Relaxed surfaces of Hf6Zr3N (Cmc21)

Miller indices refer to the conventional cell with roughly a = 9.7 Å, b = 16.7 Å, c = 5.1 Å. A slab's termination, or an adsorbate's site, needn't be the most stable one. Unless it was free, the lattice is the bulk crystal's, which may come from another functional.

A (331) slab (48 Hf, 8 N and 24 Zr atoms), relaxed in r2SCAN with the first 40 atoms held:
80
Lattice="9.6735 0 0 4.7853 17.5072 0 0 0 23.8374" pbc="T T F"
Zr 3.938 4.276 6.393
Hf 7.191 4.281 6.401
N 7.136 8.544 6.389
Hf 5.577 10.064 6.42
Hf 8.729 10.059 6.404
Zr 11.977 10.114 6.397
Zr 10.389 15.942 6.35
Hf 13.566 15.933 6.413
Hf 7.13 15.97 6.37
Hf 10.394 4.266 6.456
Zr 8.716 6.945 6.742
Zr 7.157 12.748 6.741
Hf 3.96 1.045 6.79
Zr 0.783 1.055 6.77
Hf 7.19 1.074 6.768
Hf 2.372 6.894 6.805
Hf 5.625 6.947 6.805
Hf 3.875 12.732 6.832
Hf 10.449 12.744 6.809
N 11.992 16.611 7.736
Hf 2.344 2.954 8.744
Hf 7.174 8.763 8.708
Hf 5.568 14.58 8.742
Hf 8.734 14.572 8.747
Zr 11.972 14.607 8.728
Zr 5.58 2.918 8.762
Hf 8.776 2.929 8.757
Zr 3.918 8.783 8.77
Hf 10.4 8.78 8.763
N 7.147 13.033 8.957
Zr 10.438 5.658 9.15
Hf 5.58 11.472 9.141
Zr 8.776 11.47 9.129
Hf 10.407 17.285 9.123
Hf 13.574 17.285 9.131
Hf 3.956 5.649 9.151
Hf 7.182 5.594 9.166
Hf 12.012 11.475 9.169
Zr 7.169 17.287 9.163
N 7.209 3.615 10.171
Hf 0.766 1.559 11.202
Hf 3.966 1.554 11.226
Zr 7.198 1.578 11.2
Hf 2.346 7.417 11.216
Zr 5.587 7.369 11.231
Hf 8.76 7.393 11.212
Hf 7.161 13.257 11.151
Zr 3.937 13.22 11.261
Hf 10.393 13.232 11.263
N 2.359 0.033 11.428
Hf 5.639 4.239 11.642
Zr 2.393 4.256 11.579
Hf 8.777 4.256 11.626
Zr 10.468 10.068 11.65
Zr 8.769 15.943 11.642
Hf 12.026 15.941 11.647
Hf 5.591 15.954 11.644
Hf 3.938 10.075 11.665
Hf 7.171 10.107 11.652
N 7.201 8.096 12.618
Hf 10.497 6.099 13.547
Hf 5.637 0.317 13.585
Zr 8.78 0.322 13.63
Hf 2.395 0.394 13.583
Hf 3.865 6.069 13.595
Hf 8.812 11.902 13.618
Hf 12.004 11.992 13.595
Zr 7.211 6.084 13.654
Zr 5.547 11.877 13.693
Hf 10.468 3.005 13.937
Hf 13.615 14.653 13.913
Hf 7.235 2.879 14.024
Zr 3.964 2.984 13.998
N 2.331 4.544 13.976
Hf 5.628 8.719 13.959
Hf 8.762 8.739 13.953
Zr 12.055 8.784 13.974
Zr 10.469 14.663 13.951
Hf 7.172 14.772 14.112
N 7.215 12.83 14.454

A (331) slab (48 Hf, 8 N and 24 Zr atoms), relaxed in r2SCAN with the first 40 atoms held:
80
Lattice="9.6735 0 0 4.7853 17.5072 0 0 0 23.8374" pbc="T T F"
N 7.212 12.847 6.929
Hf 7.226 2.892 7.327
N 2.331 4.562 7.349
Hf 7.174 14.792 7.253
Zr 3.968 2.996 7.355
Hf 10.46 3.019 7.398
Hf 5.624 8.741 7.39
Hf 8.773 8.76 7.388
Zr 12.056 8.82 7.397
Zr 10.46 14.682 7.409
Hf 13.618 14.676 7.443
Zr 8.782 0.34 7.724
Hf 3.867 6.091 7.748
Zr 7.21 6.088 7.708
Zr 5.541 11.892 7.676
Hf 8.821 11.915 7.736
Hf 5.629 0.328 7.765
Hf 2.392 0.398 7.765
Hf 10.497 6.117 7.785
Hf 12.006 12.024 7.769
N 7.209 8.105 8.708
Zr 2.384 4.27 9.717
Hf 8.788 4.267 9.748
Hf 3.956 10.139 9.729
Hf 7.182 10.084 9.714
Zr 10.438 10.148 9.73
Hf 5.58 15.962 9.739
Hf 12.012 15.965 9.71
Hf 5.622 4.267 9.756
Zr 8.776 15.96 9.75
N 2.361 0.016 9.923
Hf 0.782 1.563 10.137
Hf 3.949 1.555 10.132
Hf 2.344 7.444 10.135
Zr 5.58 7.408 10.118
Hf 8.776 7.419 10.122
Zr 3.918 13.273 10.109
Hf 10.4 13.27 10.117
Zr 7.187 1.59 10.152
Hf 7.174 13.253 10.171
N 7.212 3.621 11.172
Hf 7.198 5.607 12.175
Hf 3.957 5.671 12.224
Zr 10.431 5.691 12.21
Hf 5.574 11.492 12.222
Zr 8.783 11.499 12.243
Hf 12.006 11.479 12.219
Zr 7.161 17.299 12.167
Hf 10.397 17.306 12.243
Hf 13.582 17.304 12.22
N 7.145 13.051 12.374
Hf 8.772 2.94 12.623
Hf 2.334 3.004 12.635
Zr 5.591 2.96 12.633
Hf 7.183 8.747 12.593
Zr 3.914 8.834 12.606
Hf 10.386 8.821 12.625
Hf 5.575 14.604 12.617
Hf 8.707 14.607 12.645
Zr 11.961 14.606 12.604
N 11.993 16.618 13.606
Hf 5.626 6.961 14.534
Hf 3.873 12.751 14.521
Zr 0.782 1.073 14.583
Hf 3.953 1.057 14.557
Hf 7.188 1.08 14.592
Hf 2.378 6.913 14.557
Zr 8.715 6.967 14.614
Zr 7.148 12.767 14.61
Hf 10.447 12.764 14.555
Hf 10.388 4.291 14.906
N 7.131 8.554 14.94
Hf 5.583 10.077 14.922
Hf 8.713 10.076 14.94
Hf 13.555 15.939 14.932
Zr 3.935 4.298 14.985
Hf 7.198 4.299 14.955
Zr 11.97 10.13 14.981
Hf 7.118 15.988 14.977
Zr 10.394 15.952 15.001

A (331) slab with H added as an adsorbate (1 H, 48 Hf, 8 N and 24 Zr atoms), relaxed in r2SCAN with the first 40 atoms held:
81
Lattice="9.6735 0 0 4.7853 17.5072 0 0 0 23.8374" pbc="T T F"
N 7.212 12.847 6.929
Hf 7.226 2.892 7.327
N 2.331 4.562 7.349
Hf 7.174 14.792 7.253
Zr 3.968 2.996 7.355
Hf 10.46 3.019 7.398
Hf 5.624 8.741 7.39
Hf 8.773 8.76 7.388
Zr 12.056 8.82 7.397
Zr 10.46 14.682 7.409
Hf 13.618 14.676 7.443
Zr 8.782 0.34 7.724
Hf 3.867 6.091 7.748
Zr 7.21 6.088 7.708
Zr 5.541 11.892 7.676
Hf 8.821 11.915 7.736
Hf 5.629 0.328 7.765
Hf 2.392 0.398 7.765
Hf 10.497 6.117 7.785
Hf 12.006 12.024 7.769
N 7.209 8.105 8.708
Zr 2.384 4.27 9.717
Hf 8.788 4.267 9.748
Hf 3.956 10.139 9.729
Hf 7.182 10.084 9.714
Zr 10.438 10.148 9.73
Hf 5.58 15.962 9.739
Hf 12.012 15.965 9.71
Hf 5.622 4.267 9.756
Zr 8.776 15.96 9.75
N 2.361 0.016 9.923
Hf 0.782 1.563 10.137
Hf 3.949 1.555 10.132
Hf 2.344 7.444 10.135
Zr 5.58 7.408 10.118
Hf 8.776 7.419 10.122
Zr 3.918 13.273 10.109
Hf 10.4 13.27 10.117
Zr 7.187 1.59 10.152
Hf 7.174 13.253 10.171
N 7.212 3.62 11.173
Hf 7.195 5.607 12.177
Hf 3.961 5.67 12.229
Zr 10.431 5.686 12.208
Hf 5.563 11.503 12.205
Hf 11.998 11.472 12.226
Zr 7.166 17.303 12.168
Hf 10.399 17.301 12.246
Hf 13.582 17.308 12.22
Zr 8.771 11.492 12.262
N 7.146 13.057 12.369
Hf 8.771 2.94 12.624
Hf 2.337 3.004 12.637
Zr 5.592 2.953 12.631
Zr 3.93 8.832 12.599
Hf 7.193 8.752 12.593
Hf 10.399 8.818 12.626
Hf 5.58 14.616 12.614
Hf 8.71 14.605 12.644
Zr 11.966 14.603 12.598
N 11.996 16.613 13.606
Hf 5.633 6.985 14.536
Hf 3.871 12.746 14.508
Zr 0.785 1.066 14.581
Hf 3.955 1.054 14.56
Hf 7.19 1.074 14.595
Hf 2.375 6.909 14.556
Zr 8.724 6.96 14.618
Hf 10.432 12.748 14.573
Zr 7.095 12.786 14.598
Hf 10.391 4.286 14.91
N 7.156 8.565 14.942
Hf 5.619 10.105 14.914
Hf 13.556 15.929 14.929
Zr 3.943 4.295 14.983
Hf 7.196 4.3 14.952
Hf 8.753 10.047 14.954
Zr 11.999 10.101 14.982
Zr 10.397 15.932 14.999
Hf 7.125 15.985 14.982
H 10.345 11.067 15.886

A (331) slab with H added as an adsorbate (1 H, 48 Hf, 8 N and 24 Zr atoms), relaxed in r2SCAN with the first 40 atoms held:
81
Lattice="9.6735 0 0 4.7853 17.5072 0 0 0 23.8374" pbc="T T F"
N 7.212 12.847 6.929
Hf 7.226 2.892 7.327
N 2.331 4.562 7.349
Hf 7.174 14.792 7.253
Zr 3.968 2.996 7.355
Hf 10.46 3.019 7.398
Hf 5.624 8.741 7.39
Hf 8.773 8.76 7.388
Zr 12.056 8.82 7.397
Zr 10.46 14.682 7.409
Hf 13.618 14.676 7.443
Zr 8.782 0.34 7.724
Hf 3.867 6.091 7.748
Zr 7.21 6.088 7.708
Zr 5.541 11.892 7.676
Hf 8.821 11.915 7.736
Hf 5.629 0.328 7.765
Hf 2.392 0.398 7.765
Hf 10.497 6.117 7.785
Hf 12.006 12.024 7.769
N 7.209 8.105 8.708
Zr 2.384 4.27 9.717
Hf 8.788 4.267 9.748
Hf 3.956 10.139 9.729
Hf 7.182 10.084 9.714
Zr 10.438 10.148 9.73
Hf 5.58 15.962 9.739
Hf 12.012 15.965 9.71
Hf 5.622 4.267 9.756
Zr 8.776 15.96 9.75
N 2.361 0.016 9.923
Hf 0.782 1.563 10.137
Hf 3.949 1.555 10.132
Hf 2.344 7.444 10.135
Zr 5.58 7.408 10.118
Hf 8.776 7.419 10.122
Zr 3.918 13.273 10.109
Hf 10.4 13.27 10.117
Zr 7.187 1.59 10.152
Hf 7.174 13.253 10.171
N 7.21 3.62 11.173
Hf 7.198 5.607 12.176
Hf 3.959 5.676 12.23
Zr 10.429 5.685 12.213
Hf 5.587 11.479 12.209
Zr 8.79 11.506 12.244
Hf 12.011 11.491 12.216
Zr 7.16 17.296 12.167
Hf 10.399 17.307 12.244
Hf 13.584 17.295 12.225
N 7.153 13.048 12.382
Hf 8.769 2.934 12.621
Hf 2.334 3.003 12.635
Zr 5.589 2.96 12.633
Hf 7.187 8.746 12.595
Zr 3.913 8.842 12.623
Hf 10.389 8.813 12.608
Hf 5.566 14.594 12.609
Hf 8.708 14.611 12.644
Zr 11.951 14.608 12.603
N 11.991 16.618 13.611
Hf 5.627 6.969 14.542
Hf 3.951 1.05 14.557
Zr 0.783 1.07 14.583
Hf 7.192 1.077 14.595
Hf 2.369 6.899 14.558
Zr 8.722 6.971 14.616
Hf 3.935 12.714 14.551
Zr 7.099 12.752 14.62
Hf 10.453 12.776 14.573
Hf 10.382 4.282 14.907
N 7.132 8.561 14.944
Hf 8.733 10.072 14.922
Zr 11.934 10.11 14.942
Hf 13.55 15.92 14.935
Zr 3.934 4.292 14.982
Hf 7.196 4.299 14.953
Hf 5.621 10.116 14.96
Hf 7.108 15.978 14.971
Zr 10.391 15.956 14.999
H 5.472 12.022 15.795

A (331) slab with H added as an adsorbate (1 H, 48 Hf, 8 N and 24 Zr atoms), relaxed in r2SCAN with the first 40 atoms held:
81
Lattice="9.6735 0 0 4.7853 17.5072 0 0 0 23.8374" pbc="T T F"
N 7.212 12.847 6.929
Hf 7.226 2.892 7.327
N 2.331 4.562 7.349
Hf 7.174 14.792 7.253
Zr 3.968 2.996 7.355
Hf 10.46 3.019 7.398
Hf 5.624 8.741 7.39
Hf 8.773 8.76 7.388
Zr 12.056 8.82 7.397
Zr 10.46 14.682 7.409
Hf 13.618 14.676 7.443
Zr 8.782 0.34 7.724
Hf 3.867 6.091 7.748
Zr 7.21 6.088 7.708
Zr 5.541 11.892 7.676
Hf 8.821 11.915 7.736
Hf 5.629 0.328 7.765
Hf 2.392 0.398 7.765
Hf 10.497 6.117 7.785
Hf 12.006 12.024 7.769
N 7.209 8.105 8.708
Zr 2.384 4.27 9.717
Hf 8.788 4.267 9.748
Hf 3.956 10.139 9.729
Hf 7.182 10.084 9.714
Zr 10.438 10.148 9.73
Hf 5.58 15.962 9.739
Hf 12.012 15.965 9.71
Hf 5.622 4.267 9.756
Zr 8.776 15.96 9.75
N 2.361 0.016 9.923
Hf 0.782 1.563 10.137
Hf 3.949 1.555 10.132
Hf 2.344 7.444 10.135
Zr 5.58 7.408 10.118
Hf 8.776 7.419 10.122
Zr 3.918 13.273 10.109
Hf 10.4 13.27 10.117
Zr 7.187 1.59 10.152
Hf 7.174 13.253 10.171
N 7.214 3.621 11.173
Hf 7.198 5.607 12.176
Hf 3.961 5.665 12.226
Zr 10.431 5.697 12.216
Hf 5.569 11.497 12.218
Zr 8.77 11.483 12.228
Hf 12.005 11.494 12.214
Zr 7.16 17.295 12.166
Hf 10.395 17.295 12.246
Hf 13.581 17.306 12.22
N 7.139 13.048 12.381
Hf 8.775 2.94 12.622
Hf 2.334 3.002 12.635
Zr 5.595 2.954 12.631
Hf 7.175 8.745 12.596
Zr 3.908 8.825 12.59
Hf 10.387 8.833 12.639
Hf 5.573 14.606 12.62
Hf 8.717 14.596 12.635
Zr 11.968 14.604 12.608
N 11.995 16.618 13.61
Hf 5.624 6.968 14.535
Hf 3.863 12.76 14.541
Zr 0.786 1.067 14.581
Hf 3.954 1.053 14.56
Hf 7.185 1.077 14.593
Hf 2.385 6.898 14.558
Zr 8.717 6.973 14.619
Hf 10.375 12.717 14.589
Zr 7.197 12.751 14.618
Hf 10.389 4.286 14.907
N 7.131 8.564 14.943
Hf 5.562 10.077 14.902
Zr 12.004 10.109 14.941
Hf 13.56 15.944 14.93
Zr 3.941 4.292 14.985
Hf 7.199 4.301 14.953
Hf 8.672 10.116 14.981
Zr 10.4 15.94 15.006
Hf 7.13 15.979 14.972
H 8.814 12.03 15.814

A (331) slab with N added as an adsorbate (48 Hf, 9 N and 24 Zr atoms), relaxed in r2SCAN with the first 40 atoms held:
81
Lattice="9.6735 0 0 4.7853 17.5072 0 0 0 23.8374" pbc="T T F"
N 7.212 12.847 6.929
Hf 7.226 2.892 7.327
N 2.331 4.562 7.349
Hf 7.174 14.792 7.253
Zr 3.968 2.996 7.355
Hf 10.46 3.019 7.398
Hf 5.624 8.741 7.39
Hf 8.773 8.76 7.388
Zr 12.056 8.82 7.397
Zr 10.46 14.682 7.409
Hf 13.618 14.676 7.443
Zr 8.782 0.34 7.724
Hf 3.867 6.091 7.748
Zr 7.21 6.088 7.708
Zr 5.541 11.892 7.676
Hf 8.821 11.915 7.736
Hf 5.629 0.328 7.765
Hf 2.392 0.398 7.765
Hf 10.497 6.117 7.785
Hf 12.006 12.024 7.769
N 7.209 8.105 8.708
Zr 2.384 4.27 9.717
Hf 8.788 4.267 9.748
Hf 3.956 10.139 9.729
Hf 7.182 10.084 9.714
Zr 10.438 10.148 9.73
Hf 5.58 15.962 9.739
Hf 12.012 15.965 9.71
Hf 5.622 4.267 9.756
Zr 8.776 15.96 9.75
N 2.361 0.016 9.923
Hf 0.782 1.563 10.137
Hf 3.949 1.555 10.132
Hf 2.344 7.444 10.135
Zr 5.58 7.408 10.118
Hf 8.776 7.419 10.122
Zr 3.918 13.273 10.109
Hf 10.4 13.27 10.117
Zr 7.187 1.59 10.152
Hf 7.174 13.253 10.171
N 7.211 3.619 11.172
Hf 7.192 5.599 12.192
Hf 3.961 5.667 12.234
Zr 10.417 5.703 12.227
Hf 5.573 11.488 12.225
Zr 8.778 11.5 12.243
Hf 12.012 11.485 12.218
Zr 7.164 17.312 12.172
Hf 10.401 17.288 12.24
Hf 13.588 17.311 12.232
N 7.141 13.052 12.375
Zr 5.607 2.931 12.602
Hf 8.778 2.942 12.626
Hf 2.32 3.017 12.63
Hf 7.181 8.735 12.595
Zr 3.905 8.83 12.608
Hf 10.383 8.833 12.628
Hf 5.575 14.607 12.616
Hf 8.703 14.606 12.646
Zr 11.962 14.607 12.604
N 11.999 16.623 13.62
Hf 5.618 6.956 14.544
Hf 3.873 12.765 14.522
Hf 10.445 12.762 14.549
Zr 0.779 1.1 14.622
Hf 4.052 1.135 14.618
Hf 7.103 1.106 14.606
Hf 2.35 6.94 14.56
Zr 8.724 6.971 14.623
Zr 7.144 12.773 14.612
Hf 10.39 4.312 14.915
N 7.121 8.552 14.943
Hf 5.575 10.074 14.922
Hf 8.701 10.078 14.939
Hf 13.557 15.946 14.938
N 5.583 2.683 14.992
Zr 3.974 4.248 14.982
Hf 7.146 4.221 14.96
Zr 11.967 10.143 14.982
Zr 10.385 15.934 14.987
Hf 7.113 16.001 14.969

A (331) slab with N added as an adsorbate (48 Hf, 9 N and 24 Zr atoms), relaxed in r2SCAN with the first 40 atoms held:
81
Lattice="9.6735 0 0 4.7853 17.5072 0 0 0 23.8374" pbc="T T F"
Zr 3.938 4.276 6.393
Hf 7.191 4.281 6.401
N 7.136 8.544 6.389
Hf 5.577 10.064 6.42
Hf 8.729 10.059 6.404
Zr 11.977 10.114 6.397
Zr 10.389 15.942 6.35
Hf 13.566 15.933 6.413
Hf 7.13 15.97 6.37
Hf 10.394 4.266 6.456
Zr 8.716 6.945 6.742
Zr 7.157 12.748 6.741
Hf 3.96 1.045 6.79
Zr 0.783 1.055 6.77
Hf 7.19 1.074 6.768
Hf 2.372 6.894 6.805
Hf 5.625 6.947 6.805
Hf 3.875 12.732 6.832
Hf 10.449 12.744 6.809
N 11.992 16.611 7.736
Hf 2.344 2.954 8.744
Hf 7.174 8.763 8.708
Hf 5.568 14.58 8.742
Hf 8.734 14.572 8.747
Zr 11.972 14.607 8.728
Zr 5.58 2.918 8.762
Hf 8.776 2.929 8.757
Zr 3.918 8.783 8.77
Hf 10.4 8.78 8.763
N 7.147 13.033 8.957
Zr 10.438 5.658 9.15
Hf 5.58 11.472 9.141
Zr 8.776 11.47 9.129
Hf 10.407 17.285 9.123
Hf 13.574 17.285 9.131
Hf 3.956 5.649 9.151
Hf 7.182 5.594 9.166
Hf 12.012 11.475 9.169
Zr 7.169 17.287 9.163
N 7.209 3.615 10.171
Hf 7.173 13.259 11.147
Hf 0.771 1.553 11.235
Hf 3.957 1.578 11.214
Zr 7.203 1.579 11.207
Hf 2.337 7.423 11.219
Zr 5.588 7.368 11.231
Hf 8.765 7.393 11.214
Zr 3.944 13.212 11.267
Hf 10.385 13.234 11.275
N 2.374 0.024 11.446
Hf 5.644 4.241 11.64
Zr 2.388 4.267 11.577
Hf 8.781 4.253 11.623
Hf 5.598 15.928 11.633
Zr 8.796 15.951 11.609
Hf 3.939 10.071 11.666
Hf 7.182 10.106 11.655
Zr 10.471 10.078 11.659
Hf 12.058 15.926 11.659
N 7.202 8.094 12.618
Hf 2.458 0.3 13.595
Hf 5.565 0.292 13.636
Hf 3.863 6.072 13.597
Hf 10.492 6.094 13.557
Hf 12.023 11.985 13.613
Zr 8.786 0.316 13.668
Zr 7.207 6.083 13.657
Zr 5.559 11.859 13.69
Hf 8.831 11.907 13.665
Hf 10.47 3.005 13.943
Hf 13.631 14.636 13.918
Hf 7.244 2.885 14.019
Zr 3.966 2.992 13.973
N 2.328 4.544 13.977
Hf 5.633 8.71 13.963
Hf 8.764 8.733 13.957
Zr 12.054 8.783 13.976
Zr 10.434 14.706 13.961
N 8.817 16.289 14.008
Hf 7.249 14.764 14.096
N 7.208 12.806 14.464

A (331) slab with N added as an adsorbate (48 Hf, 9 N and 24 Zr atoms), relaxed in r2SCAN with the first 40 atoms held:
81
Lattice="9.6735 0 0 4.7853 17.5072 0 0 0 23.8374" pbc="T T F"
N 7.212 12.847 6.929
Hf 7.226 2.892 7.327
N 2.331 4.562 7.349
Hf 7.174 14.792 7.253
Zr 3.968 2.996 7.355
Hf 10.46 3.019 7.398
Hf 5.624 8.741 7.39
Hf 8.773 8.76 7.388
Zr 12.056 8.82 7.397
Zr 10.46 14.682 7.409
Hf 13.618 14.676 7.443
Zr 8.782 0.34 7.724
Hf 3.867 6.091 7.748
Zr 7.21 6.088 7.708
Zr 5.541 11.892 7.676
Hf 8.821 11.915 7.736
Hf 5.629 0.328 7.765
Hf 2.392 0.398 7.765
Hf 10.497 6.117 7.785
Hf 12.006 12.024 7.769
N 7.209 8.105 8.708
Zr 2.384 4.27 9.717
Hf 8.788 4.267 9.748
Hf 3.956 10.139 9.729
Hf 7.182 10.084 9.714
Zr 10.438 10.148 9.73
Hf 5.58 15.962 9.739
Hf 12.012 15.965 9.71
Hf 5.622 4.267 9.756
Zr 8.776 15.96 9.75
N 2.361 0.016 9.923
Hf 0.782 1.563 10.137
Hf 3.949 1.555 10.132
Hf 2.344 7.444 10.135
Zr 5.58 7.408 10.118
Hf 8.776 7.419 10.122
Zr 3.918 13.273 10.109
Hf 10.4 13.27 10.117
Zr 7.187 1.59 10.152
Hf 7.174 13.253 10.171
N 7.211 3.621 11.172
Hf 7.203 5.605 12.177
Hf 3.958 5.673 12.224
Zr 10.43 5.691 12.207
Hf 5.592 11.46 12.206
Hf 12.016 11.483 12.23
Zr 7.155 17.298 12.171
Hf 13.573 17.294 12.233
Zr 8.789 11.498 12.273
Hf 10.383 17.32 12.251
N 7.131 13.049 12.387
Hf 8.77 2.932 12.623
Hf 2.34 3.004 12.635
Zr 5.593 2.968 12.641
Hf 7.196 8.739 12.591
Zr 3.917 8.829 12.605
Hf 10.399 8.822 12.62
Hf 5.545 14.59 12.587
Hf 8.695 14.619 12.636
Zr 11.919 14.623 12.613
N 11.968 16.638 13.624
Hf 5.634 6.962 14.539
Zr 0.76 1.081 14.569
Hf 3.945 1.084 14.56
Hf 7.174 1.08 14.605
Hf 2.381 6.915 14.561
Zr 8.725 6.965 14.62
Hf 3.97 12.786 14.566
Zr 7.104 12.825 14.613
Hf 10.463 12.765 14.587
Hf 10.389 4.296 14.903
N 7.141 8.55 14.942
Hf 5.599 10.078 14.903
Hf 8.733 10.058 14.946
N 5.486 14.379 14.946
Hf 13.545 15.868 14.913
Zr 3.935 4.31 14.991
Hf 7.203 4.301 14.958
Zr 11.98 10.123 14.979
Hf 7.034 15.93 14.964
Zr 10.352 15.963 15.001

A (061) slab (48 Hf, 8 N and 24 Zr atoms), relaxed in r2SCAN with the first 40 atoms held:
80
Lattice="9.7248 0 0 -4.8624 17.4859 0 0 0 23.7987" pbc="T T F"
N 0 3.039 7.002
Hf 0 1.085 7.267
Zr 4.862 7.142 7.297
Zr -1.598 7.153 7.321
Zr 1.598 7.153 7.321
Hf 0 12.971 7.338
N 0 17.254 7.341
Hf 3.29 1.232 7.374
Hf 6.434 1.232 7.374
Hf -3.231 12.918 7.398
Hf 3.231 12.918 7.398
Hf 4.862 3.916 7.741
Hf 1.642 4.002 7.71
Hf 8.083 4.002 7.71
Hf 0 9.77 7.725
Zr -1.56 15.611 7.744
Zr 1.56 15.611 7.744
Hf 3.285 9.732 7.783
Hf 6.44 9.732 7.783
Zr 4.862 15.46 7.777
N 0 7.805 8.698
Hf 0 5.813 9.677
Hf 3.264 5.77 9.705
Hf 6.461 5.77 9.705
Zr -1.599 11.626 9.691
Zr 1.599 11.626 9.691
Zr 4.862 11.665 9.684
Hf 0 17.449 9.656
Hf -3.254 17.473 9.708
Hf 3.254 17.473 9.708
N 4.862 4.24 9.893
Zr 3.264 2.652 10.116
Zr 6.461 2.652 10.116
Hf -1.598 8.477 10.086
Hf 1.598 8.477 10.086
Hf 4.862 8.477 10.137
Hf -3.254 14.333 10.122
Hf 0 14.276 10.131
Hf 3.254 14.333 10.122
Zr 0 2.667 10.153
N 0 12.297 11.169
Hf 4.862 4.461 12.101
Hf 0 10.293 12.148
Zr -1.588 16.104 12.145
Zr 1.588 16.104 12.145
Zr 4.862 16.125 12.134
Hf 1.622 4.441 12.189
Hf 8.103 4.441 12.189
Hf 3.249 10.251 12.172
Hf 6.476 10.251 12.172
N 4.862 8.745 12.355
Hf 4.862 12.947 12.541
Hf 1.598 1.292 12.611
Hf 4.862 1.287 12.581
Hf 8.127 1.292 12.611
Zr 0 7.127 12.632
Zr 3.271 7.124 12.596
Zr 6.453 7.124 12.596
Hf -1.591 12.942 12.587
Hf 1.591 12.942 12.587
N 0 16.799 13.591
Zr 0 3.2 14.492
Zr 3.215 3.182 14.49
Zr 6.509 3.182 14.49
Hf -1.563 9.032 14.512
Hf 1.563 9.032 14.512
Hf 4.862 9.014 14.513
Hf -3.329 14.785 14.506
Hf 0 14.814 14.549
Hf 3.329 14.785 14.506
Hf 1.629 5.81 14.905
Hf 4.862 5.783 14.893
Hf 8.096 5.81 14.905
Zr 3.283 11.677 14.934
Zr 6.442 11.677 14.934
N 4.862 13.259 14.89
Hf -1.586 17.44 14.909
Hf 1.586 17.44 14.909
Hf 4.862 17.449 14.879
Zr 0 11.589 15.024

A (061) slab with H added as an adsorbate (1 H, 48 Hf, 8 N and 24 Zr atoms), relaxed in r2SCAN with the first 40 atoms held:
81
Lattice="9.7248 0 0 -4.8624 17.4859 0 0 0 23.7987" pbc="T T F"
N 0 3.039 7.002
Hf 0 1.085 7.267
Zr 4.862 7.142 7.297
Zr -1.598 7.153 7.321
Zr 1.598 7.153 7.321
Hf 0 12.971 7.338
N 0 17.254 7.341
Hf 3.29 1.232 7.374
Hf 6.434 1.232 7.374
Hf -3.231 12.918 7.398
Hf 3.231 12.918 7.398
Hf 4.862 3.916 7.741
Hf 1.642 4.002 7.71
Hf 8.083 4.002 7.71
Hf 0 9.77 7.725
Zr -1.56 15.611 7.744
Zr 1.56 15.611 7.744
Hf 3.285 9.732 7.783
Hf 6.44 9.732 7.783
Zr 4.862 15.46 7.777
N 0 7.805 8.698
Hf 0 5.813 9.677
Hf 3.264 5.77 9.705
Hf 6.461 5.77 9.705
Zr -1.599 11.626 9.691
Zr 1.599 11.626 9.691
Zr 4.862 11.665 9.684
Hf 0 17.449 9.656
Hf -3.254 17.473 9.708
Hf 3.254 17.473 9.708
N 4.862 4.24 9.893
Zr 3.264 2.652 10.116
Zr 6.461 2.652 10.116
Hf -1.598 8.477 10.086
Hf 1.598 8.477 10.086
Hf 4.862 8.477 10.137
Hf -3.254 14.333 10.122
Hf 0 14.276 10.131
Hf 3.254 14.333 10.122
Zr 0 2.667 10.153
N 0.002 12.299 11.167
Hf 4.865 4.456 12.103
Zr -1.586 16.103 12.148
Zr 1.591 16.104 12.148
Zr 4.862 16.122 12.135
Hf 1.616 4.436 12.192
Hf 8.106 4.438 12.195
Hf 3.242 10.245 12.163
Hf -0.005 10.297 12.152
Hf 6.473 10.256 12.186
N 4.865 8.741 12.354
Hf 4.865 12.939 12.541
Hf 1.596 1.292 12.614
Hf 4.865 1.289 12.582
Hf 8.129 1.295 12.614
Zr 0.007 7.133 12.614
Zr 3.274 7.116 12.597
Zr 6.452 7.12 12.595
Hf -1.585 12.94 12.589
Hf 1.599 12.942 12.583
N 0.002 16.802 13.591
Zr 0 3.199 14.498
Zr 3.214 3.186 14.485
Zr 6.505 3.188 14.488
Hf -1.568 9.044 14.518
Hf 1.563 9.04 14.508
Hf 4.826 9.001 14.507
Hf -3.323 14.786 14.506
Hf 3.33 14.77 14.505
Hf 0.007 14.816 14.55
Hf 1.617 5.818 14.902
Hf 4.864 5.791 14.896
Hf 8.1 5.834 14.9
Zr 3.297 11.661 14.935
N 4.873 13.246 14.883
Hf -1.58 17.441 14.914
Hf 1.589 17.444 14.908
Hf 4.863 17.443 14.878
Zr 0.002 11.612 15.019
Zr 6.46 11.703 14.952
H -1.674 10.63 15.896
